Relaxed structures: amorphous Ta50Zr33Hf17 oxide

A learned potential made each cell by melting and quenching, and DFT then relaxed it at 0 K.

A cell of the glass, with its volume free (Hf5O70Ta16Zr10), relaxed in r2SCAN+rVV10:
101
Lattice="10.8014 0 0 0 10.8014 0 0 0 10.8014" pbc="T T T"
O 6.118 4.5 0.029
O 5.333 9.768 0.212
Hf 9.676 0.974 0.276
O 8.252 2.72 0.31
Zr 4.008 3.622 0.323
O 10.56 7.382 0.266
O 2.759 7.332 0.519
O 6.209 7.268 0.606
O 2.144 3.76 1.093
O 10.696 2.697 1.18
Hf 7.886 4.461 1.212
Hf 7.019 9.176 1.162
O 8.272 0.086 1.383
O 0.315 10.792 1.499
O 9.757 5.178 1.76
O 3.048 9.254 1.82
Ta 10.289 7.075 2.147
O 8.846 8.314 2.117
O 4.897 3.266 2.215
O 4.033 5.819 2.396
Ta 2.673 7.19 2.433
O 6.014 0.515 2.501
O 2.798 0.933 2.539
Ta 0.629 3.931 2.595
O 1.207 5.882 2.577
O 0.901 8.3 2.702
Ta 1.589 10.318 2.672
O 6.808 5.418 2.771
O 6.504 8.412 2.932
O 7.94 3.26 2.968
Zr 7.91 1.205 3.19
Zr 4.563 1.308 3.488
Ta 5.142 4.707 3.502
O 9.814 1.21 3.806
O 2.033 3.507 3.752
O 9.328 6.634 3.817
O 10.297 3.984 4.084
O 3.262 7.784 4.101
Ta 7.982 8.256 4.08
O 8.336 10.131 4.075
Zr 8.381 4.814 4.469
O 4.69 3.082 4.603
O 1.239 10.338 4.602
O 4.385 10.474 4.807
O 6.522 1.436 4.966
O 3.65 5.265 5.007
O 6.346 4.744 5.119
O 2.781 1.611 5.255
O 9.734 8.612 5.368
Hf 9.956 10.748 5.361
O 7.714 6.793 5.529
O 6.677 8.919 5.451
Ta 2.849 3.49 5.574
O 1.104 6.81 5.622
O 8.362 3.269 5.923
Ta 3.078 7.022 5.96
Ta 2.827 10.576 5.969
O 9.673 5.337 6.283
Zr 6.164 10.676 6.271
O 10.541 1.611 6.382
Zr 6.262 3.116 6.366
Ta 10.282 7.099 6.448
O 1.263 3.879 6.478
O 4.919 7.292 6.471
O 8.296 0.066 6.621
O 2.549 8.788 6.55
Ta 10.203 3.362 6.765
Ta 6.689 7.613 6.98
O 4.099 3.07 7.091
O 4.333 10.66 7.26
O 10.663 9.97 7.452
O 2.066 0.66 7.577
O 2.765 6.097 7.573
O 6.109 1.451 7.781
O 8.717 7.791 7.77
O 6.652 9.307 7.928
O 6.911 3.848 8.105
O 0.12 7.034 8.301
Zr 8.66 9.974 8.393
Zr 3.97 1.49 8.525
O 6.542 6.407 8.476
O 10.202 3.394 8.601
Ta 1.026 10.418 8.935
O 8.311 0.874 9.422
Zr 2.099 6.626 9.366
Zr 6.987 2.486 9.476
O 4.325 7.793 9.472
O 1.845 8.756 9.467
O 2.767 2.849 9.553
Ta 9.32 7.144 9.664
O 0.543 1.292 9.79
O 3.025 0.023 9.893
O 10.178 9.972 9.901
O 0.918 5.234 9.977
Ta 5.537 6.295 10.036
O 3.829 5.332 10.063
O 5.112 2.088 10.163
Hf 0.932 3.295 10.194
O 8.14 8.542 10.194
O 8.49 5.665 10.317
Ta 3.611 9.163 10.662

A cell of the glass, with its volume free (Hf5O72Ta16Zr11), relaxed in r2SCAN+rVV10:
104
Lattice="11.0218 0 0 0 11.0218 0 0 0 11.0218" pbc="T T T"
Hf 0.476 4.613 0.134
O 7.681 2.192 0.258
O 5.474 0.51 0.718
O 2.677 7.207 0.67
O 5.982 7.627 0.841
O 7.338 9.828 0.84
O 7.182 4.856 0.89
O 9.909 8.014 0.916
Ta 8.669 3.653 0.993
Zr 0.164 1.051 1.17
O 10.587 2.951 1.215
O 4.507 5.386 1.245
O 9.265 0.138 1.342
Ta 5.48 9.468 1.316
O 4.533 2.748 1.43
O 9.888 5.386 1.415
O 1.824 4.609 1.552
O 2.128 1.432 1.715
Ta 6.137 6.058 1.912
Ta 2.434 7.698 2.45
Ta 5.243 1.358 2.539
O 2.007 9.456 2.482
Hf 2.733 3.241 2.566
Ta 9.813 6.95 2.576
O 4.409 8.156 2.672
Ta 8.301 10.232 2.749
O 7.084 0.927 2.794
O 8.526 3.252 2.796
O 0.657 6.984 2.82
O 4.531 10.561 2.763
O 7.862 6.597 2.881
O 0.133 0.26 3.007
O 6.61 9.214 3.089
O 9.371 8.788 3.231
Zr 2.011 0.238 3.523
O 5.751 5.553 3.689
O 3.692 1.619 3.811
O 1.356 2.509 3.822
O 5.871 2.659 3.984
O 2.784 7.088 4.345
O 8.638 0.152 4.384
Hf 7.901 2.259 4.381
O 3.285 4.264 4.491
Ta 5.017 9.088 4.471
O 9.65 6.416 4.599
Zr 7.25 6.101 4.905
O 0.724 4.712 5.063
O 3.307 10.059 5.117
O 7.695 4.154 5.273
O 9.819 2.136 5.35
Hf 4.472 2.807 5.442
Ta 2.242 5.656 5.447
O 5.536 7.578 5.353
O 6.093 10.283 5.371
O 1.246 0.515 5.544
Zr 0.671 2.763 5.641
O 10.618 9.258 5.79
Zr 9.925 0.122 5.964
Ta 9.98 7.568 6.08
O 8.042 7.784 6.086
O 7.014 1.932 6.362
O 4.645 1.073 6.512
O 0.823 6.907 6.488
Ta 2.907 0.221 6.688
O 2.585 2.336 6.652
O 5.127 3.942 6.849
O 7.092 5.619 7.147
O 8.419 10.731 7.126
Zr 6.439 0.022 7.23
Ta 7.012 3.668 7.304
O 2.71 5.331 7.257
O 4.169 9.974 7.606
O 0.58 3.679 7.665
O 10.718 1.061 7.756
O 8.908 3.328 7.755
O 9.584 7.21 7.952
Zr 7.379 7.306 8.095
O 1.767 10.707 8.102
O 6.412 9.082 8.227
Zr 1.279 6.75 8.487
Zr 2.648 3.427 8.644
Ta 10.326 2.78 8.802
O 2.976 7.682 8.921
Ta 4.592 8.716 8.945
O 6.522 3.247 9.036
O 0.376 8.655 9.033
O 3.716 1.743 9.133
O 5.377 6.935 9.164
Ta 0.163 10.618 9.18
O 6.54 0.618 9.281
O 9.328 9.803 9.709
O 2.06 5.259 9.752
O 4.217 4.076 9.892
O 9.948 1.17 10.043
O 1.073 2.922 9.982
O 8.064 7.188 9.978
O 10.965 6.344 10.052
Ta 9.766 7.886 10.104
O 9.64 3.964 10.195
Zr 5.252 2.207 10.271
Zr 3.906 5.99 10.471
Hf 8.067 0.296 10.603
O 4.472 9.396 10.659
O 0.98 10.783 10.782

A cell of the glass, with its volume free (Hf6O72Ta16Zr10), relaxed in r2SCAN+rVV10:
104
Lattice="11.0407 0 0 0 11.0407 0 0 0 11.0407" pbc="T T T"
O 6.171 8.886 0.235
O 0.56 1.191 0.484
O 4.675 3.267 0.459
O 2.526 10.521 0.496
O 5.247 0.905 0.612
O 6.447 6.199 0.657
Hf 3.578 4.973 0.817
O 10.475 6.493 0.897
O 8.024 0.106 0.969
O 9.201 2.755 1.42
Ta 10.453 8.282 1.52
O 1.773 4.659 1.619
Zr 10.587 4.577 1.674
O 4.101 8.974 1.726
O 8.268 8.525 1.789
Hf 5.696 7.679 1.869
O 1.165 8.711 2.005
Ta 4.738 2.061 2.057
Zr 10.61 1.171 2.206
O 4.391 6.175 2.345
O 10.066 10.119 2.392
O 3.426 0.888 2.632
Zr 2.606 10.039 2.613
Ta 7.935 10.209 2.611
O 3.762 3.631 2.803
O 6.363 1.896 2.888
O 0.418 2.834 2.861
O 9.125 4.877 3.145
O 6.167 9.782 3.068
Hf 7.872 3.25 3.301
O 8.826 1.049 3.353
Ta 1.976 3.976 3.516
O 0.442 5.231 3.541
O 0.835 0.036 3.56
O 6.378 4.445 3.629
O 10.348 7.816 3.584
O 6.089 7.412 3.862
Zr 4.991 5.665 4.327
Ta 10.744 9.638 4.335
O 2.767 5.427 4.435
O 8.655 9.749 4.388
O 3.624 9.826 4.479
Ta 10.206 6.045 4.78
O 2.061 2.7 4.974
Zr 5.51 9.073 4.989
O 1.287 9.004 5.106
O 8.084 2.601 5.17
Hf 8.44 0.576 5.344
O 4.049 7.422 5.52
O 6.61 10.902 5.541
O 8.861 7.281 5.554
O 0.614 6.421 5.849
O 9.5 4.742 5.94
O 10.232 10.625 5.969
O 4.257 4.621 6.142
O 6.395 5.869 6.102
Hf 2.594 6.21 6.339
Ta 2.759 9.646 6.288
O 10.671 2.129 6.441
O 2.078 0.333 6.678
Ta 1.423 2.222 6.686
O 6.676 8.6 6.768
O 4.548 9.943 6.849
Ta 7.638 6.998 6.895
Hf 8.756 3.246 7.008
O 8.354 1.031 7.313
O 1.659 4.057 7.282
O 2.321 8.125 7.403
O 7.032 3.931 7.661
Ta 5.322 4.821 7.692
Zr 6.421 10.739 7.651
O 5.598 1.483 7.941
O 10.341 8.705 7.945
O 3.605 6.042 8.134
Zr 9.993 10.671 8.108
O 8.699 6.353 8.337
O 8.152 9.843 8.571
O 9.797 3.306 8.731
O 6.154 6.3 8.714
O 1.331 2.106 8.81
O 0.257 5.757 8.763
O 4.758 3.62 9.009
O 0.829 10.536 9.025
Ta 0.901 4.089 9.226
Ta 2.983 7.473 9.358
Zr 10.378 7.451 9.382
O 3.887 9.086 9.39
O 3.593 0.945 9.74
O 6.132 10.852 9.714
O 9.476 0.868 9.822
Ta 5.36 1.919 9.776
O 1.303 7.756 10.036
Ta 7.446 6.046 10.149
Ta 1.715 0.609 10.153
O 7.192 2.406 10.191
O 2.392 4.53 10.169
Ta 9.077 2.624 10.412
O 8.384 7.637 10.358
Zr 7.902 9.719 10.591
O 8.502 4.628 10.662
O 3.85 6.688 10.835
O 10.925 3.657 10.861
O 10.125 9.164 10.896
Zr 4.53 10.112 10.975

A cell of the glass, with its volume free (Hf5O72Ta16Zr11), relaxed in r2SCAN+rVV10:
104
Lattice="11.1424 0 0 0 11.1424 0 0 0 11.1424" pbc="T T T"
O 7.872 1.907 0.158
O 0.971 8.996 0.249
O 7.564 6.893 0.423
O 0.19 6.311 0.516
Ta 0.347 2.093 0.648
Ta 9.296 6.111 0.647
O 4.429 6.932 0.636
Hf 2.993 8.7 0.552
O 5.478 0.182 0.737
Hf 3.55 1.173 0.694
O 10.643 0.403 0.781
O 8.281 4.336 1.045
O 4.355 3.071 1.125
O 0.793 3.915 1.317
O 8.379 9.402 1.333
Hf 10.462 9.604 1.263
O 2.887 10.561 1.565
O 1.878 1.837 1.868
O 2.22 7.591 2.064
O 4.57 8.911 2.16
O 10.173 2.391 2.289
O 9.79 5.667 2.446
O 10.716 7.955 2.411
Ta 0.696 6.309 2.625
Zr 4.13 6.787 2.646
O 2.442 5.317 2.677
O 4.303 1.219 2.787
O 6.977 2.677 2.844
Ta 5.116 3.196 2.846
O 5.342 5.059 2.852
Ta 1.609 3.487 3.049
Zr 8.824 3.84 3
Zr 7.341 9.27 3.011
Ta 4.135 10.516 3.131
O 10.964 10.317 3.229
O 6.172 7.446 3.39
O 8.377 0 3.597
Hf 10.179 0.975 3.76
O 0.286 4.541 3.819
O 3.374 3.461 3.97
O 8.654 8.359 4.018
O 5.897 10.582 3.973
O 0.954 1.904 4.229
O 7.904 5.013 4.349
O 0.836 7.135 4.375
Zr 10.63 8.638 4.422
O 3.658 7.764 4.503
Zr 7.046 1.243 4.613
O 2.978 10.498 4.624
O 8.944 2.405 4.67
Ta 6.538 6.175 4.755
O 5.465 2.561 4.851
O 5.083 5.232 5.431
Zr 1.616 0.655 5.68
O 10.568 0.513 5.791
Ta 2.714 8.63 5.832
O 1.021 9.615 5.842
Ta 4.044 3.575 5.913
O 2.929 2.06 6.206
O 7.07 7.204 6.174
O 9.878 8.538 6.305
O 7.579 1.073 6.462
O 3.018 4.855 6.939
O 9.383 5.387 6.946
Zr 9.294 1.923 7.007
O 3.886 9.498 7.012
O 2.214 7.358 7.089
O 5.191 3.288 7.437
Zr 8.692 7.241 7.432
O 0.189 3.038 7.49
Zr 10.567 10.035 7.605
O 1.342 0.458 7.746
O 9.831 0.63 8.321
Hf 10.441 4.736 8.435
Ta 2.885 6.103 8.39
O 8.921 9.084 8.51
O 8.861 3.275 8.554
O 4.53 7.357 8.563
Ta 1.3 2.052 8.783
O 2.872 2.996 8.832
O 10.324 6.805 8.772
O 0.559 9.051 8.848
Ta 4.653 9.404 8.838
O 5.793 10.854 8.757
O 1.196 5.533 9.033
O 7.372 7.013 9.009
O 6.651 2.329 9.243
Ta 4.862 3.28 9.254
O 4.157 5.107 9.534
Ta 0.501 7.531 9.992
O 3.416 9.97 10.049
O 4.503 1.606 10.084
O 11.077 2.839 10.051
O 2.441 7.39 10.054
O 6.336 4.479 10.228
O 9.377 4.974 10.217
Zr 5.689 6.539 10.198
Ta 7.981 3.474 10.311
O 5.841 8.681 10.263
Zr 7.963 8.709 10.265
O 7.921 10.689 10.303
Ta 6.511 0.693 10.391
O 1.795 1.303 10.59
O 9.823 8.037 10.956

A cell of the glass, with its volume free (Hf6O72Ta16Zr10), relaxed in r2SCAN+rVV10:
104
Lattice="10.8809 0 0 0 10.8809 0 0 0 10.8809" pbc="T T T"
Zr 8.207 2.929 0.138
O 1.672 4.315 0.072
Hf 10.585 5.441 0.07
O 1.081 7.059 0.122
Zr 4.038 9.613 0.294
O 6.863 7.323 0.424
Ta 2.595 2.162 0.481
O 0.581 10.487 0.792
Ta 8.601 8.332 0.868
O 3.52 0.589 0.957
O 9.195 1.246 0.951
O 8.765 4.643 1.111
O 4.486 7.901 1.197
Ta 5.5 6.263 1.421
O 7.63 9.914 1.525
O 3.864 3.428 1.57
O 7.243 2.312 1.942
O 1.5 2.622 2.048
O 0.206 5.367 2.035
Hf 2.102 4.634 2.077
O 10.074 8.595 2.087
O 2.336 9.022 2.114
O 3.603 5.938 2.214
O 8.393 6.966 2.519
Ta 8.078 0.583 2.586
O 6.173 4.83 2.585
Ta 0.625 9.948 2.582
Zr 5.284 2.789 2.892
Hf 9.256 5.053 2.983
O 9.913 0.178 3.05
O 5.652 0.784 3.077
Hf 3.448 7.8 3.222
O 4.991 9.374 3.264
O 5.53 7.065 3.433
O 1.809 0.273 3.578
O 3.495 1.983 3.624
O 10.172 3.23 3.632
Ta 3.918 0.115 3.866
O 7.77 9.637 3.988
Zr 1.3 2.241 4.105
O 1.713 4.308 4.095
Zr 9.363 8.068 4.143
O 10.232 6.259 4.294
O 0.332 8.922 4.28
O 8.035 1.484 4.407
O 2.083 6.89 4.515
Ta 6.319 8.628 4.548
O 8.06 4.366 4.598
Zr 6.193 5.361 4.631
O 3.177 9.216 4.726
O 5.312 3.573 4.774
O 7.449 7.146 5.021
Ta 9.131 2.753 5.2
Ta 0.927 5.536 5.465
O 4.487 0.476 5.552
O 10.723 1.661 5.625
O 4.704 6.304 5.731
O 2.302 2.279 5.891
Zr 1.665 8.617 5.911
O 10.39 4.354 6.137
O 9.238 8.792 6.169
O 5.841 9.15 6.258
O 1.421 10.459 6.448
O 0.223 7.083 6.502
Zr 4.189 1.99 6.811
O 2.175 5.307 6.847
O 8.546 2.667 7.113
Ta 1.089 1.233 7.259
O 2.793 7.781 7.427
O 6.018 2.783 7.478
Ta 4.104 6.259 7.496
Ta 9.576 7.819 7.653
O 3.904 4.073 7.763
O 8.802 6.041 7.813
O 5.479 0.452 7.942
O 7.787 10.597 7.886
O 0.568 3.034 8.021
O 2.788 1.344 8.112
O 5.862 5.446 8.052
Hf 9.664 4.171 8.162
Ta 6.159 9.482 8.176
Ta 7.273 1.483 8.263
O 5.259 7.697 8.403
O 10.834 0.322 8.515
O 7.778 8.24 8.521
O 0.195 8.457 8.62
Zr 2.061 4.169 8.848
O 0.397 5.572 8.913
Hf 5.417 3.789 9.218
O 3.044 6.041 9.263
Zr 7.155 6.414 9.325
O 7.653 4.33 9.384
Ta 1.727 7.53 9.364
O 8.817 1.579 9.455
O 3.618 3.001 9.935
O 2.707 9.038 9.884
O 6.446 2.151 9.974
O 5.619 9.762 10.011
O 9.996 3.701 10.1
Ta 10.304 0.418 10.34
O 1.061 1.652 10.438
O 9.173 6.905 10.46
O 9.343 9.632 10.503
O 5.508 5.258 10.713

A cell of the glass, with its volume free (Hf5O72Ta16Zr11), relaxed in r2SCAN+rVV10:
104
Lattice="11.1498 0 0 0 11.1498 0 0 0 11.1498" pbc="T T T"
O 6.768 4.602 0.484
O 11.09 10.283 0.591
O 6.111 8.668 0.735
O 8.401 10.203 0.698
O 10.518 1.83 0.847
O 1.388 5.549 0.941
O 3.717 7.501 1.033
Hf 9.307 8.543 1.078
O 2.648 0.093 1.33
Zr 6.264 2.089 1.422
Zr 0.048 3.844 1.357
O 8.321 6.887 1.389
O 5.498 0.297 1.527
O 9.061 4.142 1.472
O 4.109 4.72 1.478
Ta 2.775 6.182 1.924
Zr 0.824 0.745 1.965
O 7.985 1.271 2.335
Zr 7.673 5.351 2.431
Ta 5.77 8.298 2.501
O 4.232 2.254 2.594
O 1.16 2.695 2.565
O 10.447 8.341 2.648
Ta 3.977 0.13 2.682
O 5.833 6.423 2.803
O 4.246 9.398 2.884
O 6.36 3.641 2.956
O 11.098 5.375 3.093
O 7.426 8.878 3.109
O 1.849 7.328 3.191
O 10.516 0.186 3.26
Ta 4.56 3.854 3.534
O 2.31 0.532 3.782
Ta 9 1.136 3.83
O 9.9 2.88 3.761
O 3.384 5.455 3.753
Ta 0.121 7.384 3.971
O 8.501 5.412 4.257
O 5.116 0.389 4.413
Ta 10.824 4.249 4.65
O 5.523 8.167 4.814
O 8.019 10.858 4.756
O 9.264 7.866 5.051
O 0.773 8.771 5.12
Hf 2.102 1.837 5.233
O 7.821 2.122 5.178
O 3.971 2.909 5.151
O 1.312 3.698 5.236
O 5.361 4.917 5.199
Zr 7.53 8.871 5.162
Zr 4.327 6.702 5.266
O 10.899 6.122 5.447
O 0.149 1.264 5.714
Hf 6.389 0.718 5.777
Ta 8.836 6.161 6.048
O 9.68 4.164 6.252
O 2.563 7.076 6.341
O 7.352 7.339 6.629
O 6.979 10.077 6.789
O 2.471 0.956 6.94
O 6.129 2.521 6.915
Ta 1.466 8.729 6.87
Ta 4.999 4.057 6.969
O 7.368 4.964 7.004
Zr 8.207 3.05 7.083
O 3.013 9.648 7.176
O 9.063 1.146 7.261
O 4.779 6.161 7.279
Ta 10.847 0.848 7.49
O 3.201 4.035 7.496
O 0.214 10.09 7.517
O 5.162 0.328 7.574
O 9.661 6.559 7.694
O 0.509 2.346 8.329
Zr 2.685 6.158 8.264
Ta 3.366 0.152 8.426
O 0.876 7.684 8.404
Hf 6.681 6.341 8.469
Ta 6.377 10.258 8.61
O 0.999 5.079 8.737
O 5.701 4.346 8.812
O 8.716 3.236 9.002
O 6.416 8.37 8.977
O 3.191 1.856 9.244
Ta 1.896 3.287 9.288
O 10.332 0.16 9.437
Hf 10.537 6.265 9.371
O 3.182 7.592 9.426
O 7.602 0.069 9.492
O 4.692 10.202 9.637
O 2.073 10.471 9.561
O 8.244 5.824 9.686
O 3.241 4.759 9.901
Zr 0.309 9.706 9.894
O 5.495 6.376 10.194
O 10.326 7.957 10.514
Zr 4.727 8.244 10.475
O 10.331 4.689 10.63
Ta 8.457 4.117 10.671
Ta 4.927 4.504 10.782
Zr 9.101 0.661 11.033
O 5.085 2.688 10.996
O 1.354 3.098 10.976
O 7.792 2.259 11.14
